Relaxed structures from a DFT study of Sc at the Σ5 (310)[001] symmetric tilt grain boundary in bcc Mo

They can include metastable forms and reference structures, such as a clean host or a free molecule. Learned potentials proposed many of the starting structures, and made any amorphous part.

A periodic cell (Mo129Sc), relaxed in r2SCAN with the first 15 atoms held:
130
Lattice="7.8769 4.9818 0 -7.8769 4.9818 0 0 0 26.3914" pbc="T T T"
Mo -4.726 4.444 0
Mo -1.575 4.444 0
Mo 1.575 4.444 0
Mo 4.726 4.444 0
Mo 0 9.426 0
Mo -1.998 1.502 1.194
Mo 1.153 1.502 1.194
Mo -3.573 6.484 1.194
Mo -0.422 6.484 1.194
Mo 2.728 6.484 1.194
Mo -1.153 1.502 25.198
Mo 1.998 1.502 25.198
Mo -2.728 6.484 25.198
Mo 0.422 6.484 25.198
Mo 3.573 6.484 25.198
Mo -3.468 3.497 2.11
Mo -0.318 3.497 2.109
Mo 2.832 3.498 2.109
Mo -1.894 8.479 2.108
Mo 1.257 8.479 2.109
Mo -0.337 0.486 3.105
Mo -5.063 5.469 3.106
Mo -1.913 5.468 3.105
Mo 1.239 5.468 3.106
Mo 4.388 5.468 3.108
Mo -1.904 2.496 4.111
Mo 1.246 2.496 4.11
Mo -3.48 7.478 4.112
Mo -0.328 7.479 4.112
Mo 2.823 7.478 4.109
Mo -6.63 4.482 5.094
Mo -3.48 4.48 5.095
Mo -0.328 4.479 5.09
Mo 2.824 4.483 5.094
Mo 5.974 4.481 5.093
Mo -0.329 1.488 6.083
Mo -5.055 6.474 6.087
Mo -1.905 6.47 6.082
Mo 1.245 6.472 6.086
Mo 4.395 6.471 6.088
Mo -5.054 3.489 7.087
Mo -1.903 3.489 7.092
Mo 1.245 3.488 7.091
Mo 4.397 3.488 7.094
Mo -0.33 8.471 7.094
Mo -6.628 5.476 8.092
Mo -3.475 5.475 8.079
Mo -0.328 5.472 8.068
Mo 2.825 5.481 8.092
Mo 5.976 5.484 8.086
Mo -3.481 2.488 9.07
Mo -0.324 2.483 9.058
Mo 2.827 2.48 9.078
Mo -1.907 7.469 9.053
Mo 1.244 7.46 9.073
Mo -5.064 4.48 10.077
Mo -1.907 4.493 10.078
Mo 1.252 4.486 10.073
Mo 4.397 4.51 10.072
Mo -0.336 9.486 10.075
Mo -3.485 6.475 11.037
Mo -0.29 6.477 10.989
Mo -1.896 1.486 11.083
Mo 1.25 1.476 11.078
Mo 2.847 6.468 11.09
Mo -0.35 3.424 11.958
Mo -3.565 3.481 12.009
Mo 2.749 3.486 11.996
Mo 1.135 8.431 12.009
Mo -1.993 8.475 11.982
Mo 0.006 0.523 13.2
Mo -4.752 5.502 13.18
Mo 1.604 5.501 13.211
Mo 4.724 5.505 13.191
Sc -1.574 5.594 13.195
Mo -2.799 3.424 14.435
Mo 3.591 3.448 14.385
Mo 0.414 3.48 14.384
Mo -1.156 8.473 14.412
Mo 1.98 8.467 14.396
Mo -1.254 1.487 15.308
Mo 1.882 1.487 15.303
Mo 3.478 6.459 15.314
Mo -2.857 6.478 15.402
Mo 0.337 6.477 15.353
Mo -4.404 4.489 16.319
Mo -1.245 4.495 16.315
Mo 1.912 4.483 16.315
Mo 5.059 4.507 16.317
Mo 0.327 9.494 16.32
Mo -2.826 2.484 17.333
Mo 0.331 2.49 17.323
Mo 3.482 2.48 17.319
Mo -1.244 7.472 17.338
Mo 1.899 7.464 17.313
Mo -5.974 5.482 18.302
Mo -2.821 5.474 18.326
Mo 0.326 5.478 18.314
Mo 3.478 5.478 18.302
Mo 6.628 5.486 18.308
Mo -4.398 3.489 19.301
Mo -1.249 3.49 19.3
Mo 1.901 3.491 19.305
Mo 5.055 3.49 19.298
Mo 0.327 8.471 19.297
Mo 0.328 1.49 20.304
Mo -4.398 6.474 20.306
Mo -1.247 6.471 20.31
Mo 1.901 6.475 20.305
Mo 5.052 6.47 20.309
Mo -5.973 4.483 21.299
Mo -2.821 4.478 21.301
Mo 0.331 4.48 21.297
Mo 3.481 4.482 21.299
Mo 6.631 4.482 21.299
Mo -1.246 2.496 22.281
Mo 1.904 2.496 22.284
Mo -2.822 7.479 22.28
Mo 0.33 7.478 22.281
Mo 3.481 7.478 22.282
Mo 0.337 0.487 23.284
Mo -4.391 5.469 23.286
Mo -1.24 5.469 23.287
Mo 1.911 5.468 23.285
Mo 5.062 5.468 23.287
Mo -2.833 3.497 24.285
Mo 0.317 3.497 24.283
Mo 3.468 3.497 24.284
Mo -1.257 8.479 24.285
Mo 1.894 8.479 24.284

A periodic cell (Mo129Sc), relaxed in r2SCAN with the first 15 atoms held:
130
Lattice="7.8769 4.9818 0 -7.8769 4.9818 0 0 0 26.3914" pbc="T T T"
Mo -4.726 4.444 0
Mo -1.575 4.444 0
Mo 1.575 4.444 0
Mo 4.726 4.444 0
Mo 0 9.426 0
Mo -1.998 1.502 1.194
Mo 1.153 1.502 1.194
Mo -3.573 6.484 1.194
Mo -0.422 6.484 1.194
Mo 2.728 6.484 1.194
Mo -1.153 1.502 25.198
Mo 1.998 1.502 25.198
Mo -2.728 6.484 25.198
Mo 0.422 6.484 25.198
Mo 3.573 6.484 25.198
Mo -3.473 3.492 2.109
Mo -0.322 3.493 2.11
Mo 2.829 3.494 2.111
Mo -1.897 8.475 2.11
Mo 1.253 8.476 2.112
Mo -0.341 0.48 3.108
Mo -5.068 5.462 3.103
Mo -1.917 5.462 3.107
Mo 1.233 5.461 3.103
Mo 4.385 5.461 3.109
Mo -1.91 2.486 4.112
Mo 1.24 2.488 4.112
Mo -3.486 7.468 4.113
Mo -0.335 7.468 4.112
Mo 2.817 7.47 4.114
Mo -6.638 4.472 5.1
Mo -3.488 4.468 5.091
Mo -0.334 4.469 5.095
Mo 2.817 4.471 5.1
Mo 5.967 4.468 5.095
Mo -0.34 1.473 6.091
Mo -5.063 6.455 6.082
Mo -1.913 6.457 6.088
Mo 1.235 6.456 6.08
Mo 4.388 6.456 6.091
Mo -5.067 3.468 7.101
Mo -1.915 3.472 7.093
Mo 1.238 3.47 7.101
Mo 4.388 3.47 7.087
Mo -0.342 8.45 7.086
Mo -6.647 5.455 8.097
Mo -3.489 5.459 8.066
Mo -0.332 5.463 8.08
Mo 2.821 5.459 8.099
Mo 5.965 5.458 8.087
Mo -3.487 2.473 9.073
Mo -0.342 2.47 9.073
Mo 2.803 2.462 9.062
Mo 1.239 7.435 9.066
Mo -1.916 7.45 9.086
Mo -5.054 4.479 10.076
Mo -1.916 4.459 10.072
Mo 1.22 4.473 10.084
Mo 4.352 4.476 10.055
Mo -0.33 9.455 10.053
Mo -3.513 6.384 11.016
Mo -1.9 1.443 11.075
Mo 1.24 1.463 11.075
Mo -0.295 6.406 11.056
Mo 2.836 6.45 11.083
Mo -0.435 3.438 12.006
Mo -3.567 3.464 12.007
Mo 2.691 3.462 12.012
Mo 1.16 8.453 11.993
Sc -2.046 8.356 12.102
Mo 0.018 0.537 13.199
Mo -4.696 5.534 13.196
Mo -1.535 5.476 13.2
Mo 1.59 5.518 13.205
Mo 4.711 5.61 13.274
Mo -2.729 3.5 14.407
Mo 0.417 3.487 14.402
Mo 3.564 3.526 14.404
Mo 2.016 8.477 14.387
Mo -1.116 8.506 14.493
Mo -1.249 1.519 15.324
Mo 1.904 1.505 15.312
Mo -2.816 6.496 15.295
Mo 0.338 6.486 15.316
Mo 3.482 6.495 15.329
Mo -4.385 4.522 16.313
Mo -1.231 4.521 16.317
Mo 1.914 4.516 16.316
Mo 5.064 4.515 16.33
Mo 0.342 9.497 16.316
Mo -2.811 2.509 17.329
Mo 0.34 2.501 17.322
Mo 3.492 2.504 17.319
Mo -1.24 7.482 17.336
Mo 1.911 7.49 17.327
Mo -5.959 5.504 18.31
Mo -2.811 5.504 18.302
Mo 0.337 5.499 18.309
Mo 3.487 5.498 18.308
Mo 6.638 5.501 18.311
Mo -4.39 3.506 19.299
Mo -1.239 3.507 19.299
Mo 1.911 3.507 19.298
Mo 5.062 3.505 19.301
Mo 0.337 8.489 19.296
Mo 0.333 1.505 20.308
Mo -4.394 6.485 20.303
Mo -1.242 6.485 20.309
Mo 1.91 6.486 20.307
Mo 5.059 6.486 20.309
Mo -5.966 4.493 21.299
Mo -2.816 4.494 21.296
Mo 0.335 4.493 21.297
Mo 3.485 4.492 21.299
Mo 6.637 4.493 21.299
Mo -1.242 2.507 22.281
Mo 1.909 2.506 22.28
Mo -2.816 7.488 22.281
Mo 0.334 7.488 22.281
Mo 3.484 7.488 22.281
Mo 0.339 0.494 23.285
Mo -4.388 5.476 23.283
Mo -1.237 5.476 23.285
Mo 1.914 5.476 23.284
Mo 5.065 5.476 23.286
Mo -2.832 3.502 24.283
Mo 0.319 3.501 24.284
Mo 3.47 3.501 24.284
Mo -1.257 8.484 24.284
Mo 1.894 8.483 24.284

A periodic cell (Mo129Sc), relaxed in r2SCAN with the first 15 atoms held:
130
Lattice="7.8769 4.9818 0 -7.8769 4.9818 0 0 0 26.3914" pbc="T T T"
Mo -4.726 4.444 0
Mo -1.575 4.444 0
Mo 1.575 4.444 0
Mo 4.726 4.444 0
Mo 0 9.426 0
Mo -1.998 1.502 1.194
Mo 1.153 1.502 1.194
Mo -3.573 6.484 1.194
Mo -0.422 6.484 1.194
Mo 2.728 6.484 1.194
Mo -1.153 1.502 25.198
Mo 1.998 1.502 25.198
Mo -2.728 6.484 25.198
Mo 0.422 6.484 25.198
Mo 3.573 6.484 25.198
Mo -3.47 3.5 2.111
Mo -0.319 3.5 2.108
Mo 2.831 3.5 2.113
Mo -1.894 8.482 2.113
Mo 1.257 8.482 2.105
Mo -0.338 0.492 3.109
Mo -5.064 5.472 3.108
Mo -1.913 5.473 3.109
Mo 1.239 5.474 3.108
Mo 4.388 5.472 3.107
Mo -1.902 2.503 4.111
Mo 1.25 2.504 4.117
Mo -3.48 7.484 4.113
Mo -0.331 7.485 4.117
Mo 2.821 7.485 4.112
Mo -6.626 4.489 5.092
Mo -3.478 4.491 5.096
Mo -0.33 4.488 5.093
Mo 2.823 4.488 5.1
Mo 5.974 4.489 5.1
Mo -0.328 1.498 6.095
Mo -5.053 6.48 6.082
Mo -1.904 6.481 6.084
Mo 1.246 6.48 6.094
Mo 4.396 6.481 6.085
Mo -5.057 3.501 7.088
Mo -1.903 3.503 7.084
Mo 1.251 3.498 7.104
Mo 4.397 3.501 7.095
Mo -0.333 8.48 7.102
Mo -6.627 5.49 8.086
Mo -3.473 5.499 8.106
Mo -0.32 5.489 8.086
Mo 2.829 5.5 8.09
Mo 5.974 5.505 8.087
Mo -3.478 2.493 9.066
Mo -0.343 2.507 9.073
Mo 2.802 2.512 9.055
Mo -1.874 7.498 9.051
Mo 1.26 7.485 9.074
Mo -5.077 4.479 10.059
Mo -1.887 4.477 10.056
Mo 1.248 4.515 10.083
Mo 4.399 4.499 10.089
Mo -0.324 9.501 10.076
Mo -1.896 1.503 11.069
Mo 1.263 1.496 11.084
Mo -0.324 6.485 11.093
Mo 2.836 6.476 11.076
Sc -3.46 6.486 11.177
Mo -3.558 3.473 11.994
Mo -0.424 3.477 11.997
Mo 2.683 3.547 12.022
Mo 1.181 8.462 11.996
Mo -1.917 8.563 12.016
Mo -0.039 0.526 13.176
Mo -1.516 5.454 13.247
Mo 1.594 5.542 13.216
Mo 4.724 5.541 13.209
Mo -4.792 5.433 13.272
Mo -2.731 3.44 14.397
Mo 0.423 3.46 14.39
Mo 3.579 3.461 14.371
Mo -1.137 8.427 14.398
Mo 1.994 8.434 14.404
Mo -1.261 1.458 15.325
Mo 1.884 1.458 15.315
Mo -2.839 6.438 15.291
Mo 0.314 6.437 15.335
Mo 3.464 6.44 15.326
Mo -4.39 4.472 16.322
Mo -1.245 4.471 16.317
Mo 1.907 4.469 16.311
Mo 5.06 4.469 16.308
Mo 0.33 9.456 16.321
Mo -2.825 2.464 17.324
Mo 0.325 2.468 17.319
Mo 3.476 2.466 17.308
Mo -1.257 7.445 17.32
Mo 1.898 7.446 17.327
Mo -5.975 5.465 18.303
Mo -2.823 5.465 18.299
Mo 0.326 5.463 18.309
Mo 3.479 5.461 18.304
Mo 6.628 5.463 18.307
Mo -4.4 3.475 19.298
Mo -1.249 3.475 19.296
Mo 1.903 3.475 19.294
Mo 5.053 3.475 19.293
Mo 0.325 8.457 19.296
Mo 0.327 1.477 20.304
Mo -4.399 6.46 20.301
Mo -1.248 6.459 20.304
Mo 1.903 6.459 20.305
Mo 5.053 6.459 20.305
Mo -5.972 4.471 21.296
Mo -2.822 4.471 21.295
Mo 0.33 4.47 21.297
Mo 3.481 4.471 21.297
Mo 6.631 4.471 21.296
Mo -1.245 2.488 22.278
Mo 1.905 2.488 22.278
Mo -2.822 7.47 22.278
Mo 0.329 7.469 22.277
Mo 3.48 7.47 22.279
Mo 0.336 0.48 23.284
Mo -4.39 5.463 23.284
Mo -1.239 5.463 23.285
Mo 1.911 5.463 23.285
Mo 5.062 5.463 23.285
Mo -2.832 3.494 24.283
Mo 0.319 3.493 24.283
Mo 3.469 3.494 24.283
Mo -1.258 8.476 24.283
Mo 1.894 8.476 24.284

A periodic cell (Mo129Sc), relaxed in r2SCAN with the first 15 atoms held:
130
Lattice="7.8769 4.9818 0 -7.8769 4.9818 0 0 0 26.3914" pbc="T T T"
Mo -4.726 4.444 0
Mo -1.575 4.444 0
Mo 1.575 4.444 0
Mo 4.726 4.444 0
Mo 0 9.426 0
Mo -1.998 1.502 1.194
Mo 1.153 1.502 1.194
Mo -3.573 6.484 1.194
Mo -0.422 6.484 1.194
Mo 2.728 6.484 1.194
Mo -1.153 1.502 25.198
Mo 1.998 1.502 25.198
Mo -2.728 6.484 25.198
Mo 0.422 6.484 25.198
Mo 3.573 6.484 25.198
Mo -3.47 3.5 2.112
Mo -0.321 3.498 2.111
Mo 2.83 3.5 2.113
Mo -1.896 8.48 2.113
Mo 1.256 8.48 2.113
Mo -0.339 0.489 3.108
Mo -5.066 5.473 3.113
Mo -1.916 5.47 3.108
Mo 1.237 5.469 3.109
Mo 4.39 5.472 3.112
Mo -1.907 2.498 4.118
Mo 1.243 2.498 4.118
Mo -3.481 7.48 4.112
Mo -0.333 7.481 4.111
Mo 2.816 7.48 4.111
Mo -6.636 4.482 5.092
Mo -3.484 4.481 5.105
Mo -0.331 4.484 5.097
Mo 2.821 4.483 5.107
Mo 5.972 4.481 5.094
Mo -0.333 1.494 6.087
Mo -5.063 6.473 6.101
Mo -1.91 6.475 6.083
Mo 1.244 6.475 6.084
Mo 4.397 6.47 6.1
Mo -5.056 3.486 7.095
Mo -1.908 3.505 7.1
Mo 1.24 3.506 7.099
Mo 4.387 3.488 7.098
Mo -0.335 8.472 7.098
Mo -6.605 5.502 8.063
Mo -3.469 5.49 8.096
Mo -0.331 5.48 8.09
Mo 2.807 5.488 8.101
Mo 5.937 5.506 8.06
Mo -3.481 2.494 9.08
Mo -0.336 2.483 9.084
Mo 2.806 2.495 9.083
Mo -1.937 7.437 9.06
Mo 1.268 7.44 9.064
Mo -5.067 4.491 10.083
Mo -1.91 4.495 10.087
Mo 1.233 4.495 10.087
Mo 4.392 4.492 10.095
Sc -0.338 9.485 10.095
Mo -1.928 1.526 11.123
Mo 1.279 1.51 11.117
Mo -3.476 6.447 11.081
Mo -0.333 6.469 11.081
Mo 2.817 6.459 11.091
Mo -3.565 3.475 11.998
Mo -0.414 3.489 12.006
Mo 2.714 3.469 12.011
Mo 1.175 8.425 12.05
Mo -2.07 8.416 12.065
Mo -0.005 0.52 13.194
Mo -4.714 5.514 13.21
Mo -1.568 5.509 13.204
Mo 1.574 5.506 13.204
Mo 4.709 5.506 13.208
Mo -2.726 3.468 14.394
Mo 0.427 3.464 14.397
Mo 3.574 3.468 14.401
Mo 1.997 8.446 14.395
Mo -1.158 8.454 14.406
Mo -1.26 1.475 15.31
Mo 1.896 1.469 15.312
Mo -2.83 6.456 15.315
Mo 0.32 6.454 15.317
Mo 3.47 6.453 15.319
Mo -4.385 4.485 16.314
Mo -1.239 4.483 16.31
Mo 1.911 4.484 16.314
Mo 5.064 4.488 16.317
Mo 0.34 9.468 16.312
Mo -2.819 2.477 17.318
Mo 0.331 2.476 17.318
Mo 3.482 2.477 17.319
Mo -1.245 7.458 17.319
Mo 1.906 7.459 17.319
Mo -5.968 5.475 18.303
Mo -2.819 5.474 18.302
Mo 0.331 5.473 18.304
Mo 3.482 5.474 18.305
Mo 6.633 5.475 18.303
Mo -4.395 3.484 19.294
Mo -1.244 3.485 19.293
Mo 1.906 3.484 19.295
Mo 5.056 3.484 19.295
Mo 0.331 8.466 19.293
Mo 0.331 1.485 20.303
Mo -4.395 6.467 20.302
Mo -1.244 6.467 20.303
Mo 1.907 6.467 20.303
Mo 5.057 6.468 20.302
Mo -5.968 4.477 21.295
Mo -2.818 4.478 21.294
Mo 0.333 4.478 21.295
Mo 3.484 4.478 21.295
Mo 6.635 4.478 21.295
Mo -1.244 2.494 22.278
Mo 1.907 2.494 22.278
Mo -2.819 7.476 22.278
Mo 0.332 7.476 22.278
Mo 3.482 7.476 22.278
Mo 0.338 0.485 23.284
Mo -4.388 5.467 23.283
Mo -1.238 5.467 23.283
Mo 1.913 5.468 23.284
Mo 5.064 5.468 23.283
Mo -2.832 3.497 24.282
Mo 0.319 3.496 24.282
Mo 3.47 3.497 24.283
Mo -1.257 8.479 24.283
Mo 1.894 8.479 24.283

A slab (Mo129Sc), relaxed in r2SCAN with the first 15 atoms held:
130
Lattice="7.8769 4.9818 0 -7.8769 4.9818 0 0 0 37.72" pbc="T T F"
Mo -1.161 1.522 17.173
Mo 1.989 1.522 17.173
Mo -2.737 6.504 17.173
Mo 0.414 6.504 17.173
Mo 3.565 6.504 17.173
Mo -4.721 4.457 18.357
Mo -1.57 4.457 18.357
Mo 1.581 4.457 18.357
Mo 4.732 4.457 18.357
Mo 0.005 9.439 18.357
Mo -1.973 1.498 19.564
Mo 1.178 1.498 19.564
Mo -3.548 6.48 19.564
Mo -0.397 6.48 19.564
Mo 2.754 6.48 19.564
Mo -2.821 3.408 6.493
Mo 0.329 3.408 6.493
Mo 3.48 3.408 6.493
Mo -1.246 8.39 6.493
Mo 1.905 8.39 6.493
Mo -1.249 1.571 7.282
Mo 1.901 1.571 7.282
Mo -2.825 6.553 7.282
Mo 0.326 6.553 7.282
Mo 3.477 6.553 7.282
Mo -4.401 4.505 8.246
Mo -1.251 4.505 8.246
Mo 1.9 4.505 8.246
Mo 5.051 4.505 8.246
Mo 0.325 9.487 8.246
Mo -2.823 2.499 9.29
Mo 0.327 2.499 9.29
Mo 3.478 2.499 9.29
Mo -1.248 7.48 9.29
Mo 1.903 7.481 9.29
Mo -5.975 5.487 10.257
Mo -2.825 5.487 10.257
Mo 0.326 5.487 10.257
Mo 3.477 5.487 10.257
Mo 6.628 5.487 10.257
Mo -4.398 3.505 11.27
Mo -1.247 3.505 11.27
Mo 1.904 3.505 11.27
Mo 5.055 3.505 11.27
Mo 0.328 8.487 11.27
Mo 0.322 1.515 12.265
Mo -4.404 6.497 12.265
Mo -1.254 6.497 12.265
Mo 1.897 6.497 12.265
Mo 5.048 6.497 12.265
Mo -5.98 4.506 13.257
Mo -2.829 4.506 13.257
Mo 0.321 4.506 13.257
Mo 3.472 4.506 13.257
Mo 6.623 4.506 13.257
Mo -1.251 2.52 14.249
Mo 1.899 2.519 14.249
Mo -2.827 7.501 14.249
Mo 0.324 7.501 14.249
Mo 3.475 7.501 14.249
Mo 0.329 0.51 15.247
Mo -4.397 5.492 15.247
Mo -1.247 5.493 15.247
Mo 1.904 5.492 15.247
Mo 5.055 5.492 15.247
Mo -2.84 3.52 16.25
Mo 0.31 3.519 16.248
Mo 3.461 3.519 16.248
Mo -1.264 8.502 16.249
Mo 1.887 8.501 16.249
Mo -3.457 3.492 20.47
Mo -0.306 3.492 20.47
Mo 2.845 3.493 20.467
Mo -1.882 8.474 20.465
Mo 1.269 8.475 20.468
Mo -0.32 0.478 21.473
Mo -5.046 5.462 21.474
Mo -1.896 5.461 21.473
Mo 1.255 5.461 21.474
Mo 4.406 5.461 21.473
Mo -1.889 2.492 22.488
Mo 1.26 2.491 22.48
Mo -3.465 7.473 22.487
Mo -0.313 7.473 22.486
Mo 2.839 7.473 22.48
Mo -6.612 4.477 23.462
Mo -3.461 4.475 23.464
Mo -0.312 4.476 23.464
Mo 2.841 4.477 23.462
Mo 5.991 4.475 23.459
Mo -0.31 1.484 24.455
Mo -5.034 6.468 24.464
Mo -1.886 6.468 24.456
Mo 1.261 6.468 24.464
Mo 4.415 6.466 24.456
Mo -5.04 3.481 25.454
Mo -1.892 3.489 25.478
Mo 1.253 3.481 25.454
Mo 4.408 3.483 25.465
Mo -0.319 8.464 25.464
Mo -6.616 5.47 26.459
Mo -3.462 5.467 26.45
Mo -0.322 5.467 26.451
Mo 2.831 5.469 26.458
Mo 5.984 5.472 26.451
Mo -3.467 2.474 27.449
Mo -0.31 2.474 27.448
Mo 2.845 2.463 27.462
Mo -1.888 7.449 27.453
Mo 1.256 7.445 27.461
Mo -5.033 4.45 28.42
Mo 1.259 4.451 28.42
Mo 4.412 4.481 28.426
Mo -0.31 9.463 28.426
Mo -1.887 4.485 28.508
Mo -1.888 1.5 29.487
Mo 1.25 1.497 29.475
Mo -3.477 6.484 29.452
Mo -0.3 6.484 29.451
Mo 2.85 6.479 29.474
Mo -3.503 3.49 30.402
Mo -0.284 3.49 30.401
Mo 2.858 3.528 30.439
Mo -1.892 8.523 30.404
Mo 1.234 8.509 30.44
Mo -0.319 0.382 31.236
Mo -5.039 5.362 31.2
Mo 1.26 5.363 31.199
Mo 4.418 5.366 31.236
Sc -1.889 5.54 31.623
